Relaxed surfaces of Nb10O7Bi2 (I4/mmm)

Miller indices refer to the conventional cell with roughly a = 4.2 Å, c = 31.4 Å. A slab's termination, or an adsorbate's site, needn't be the most stable one. Unless it was free, the lattice is the bulk crystal's, which may come from another functional.

A (001) slab (2 Bi, 10 Nb and 7 O atoms), relaxed in r2SCAN:
19
Lattice="4.2619 0 0 0 4.2619 0 0 0 27.565" pbc="T T F"
Bi 0 0 7.277
Nb 2.131 2.131 7.71
Nb 2.131 0 9.578
Nb 0 2.131 9.578
O 2.131 2.131 9.836
Nb 0 0 11.705
O 2.131 0 11.706
O 0 2.131 11.706
Nb 2.131 0 13.782
Nb 0 2.131 13.782
O 2.131 2.131 13.782
Nb 0 0 15.86
O 2.131 0 15.859
O 0 2.131 15.859
O 2.131 2.131 17.729
Nb 2.131 0 17.987
Nb 0 2.131 17.987
Nb 2.131 2.131 19.855
Bi 0 0 20.288
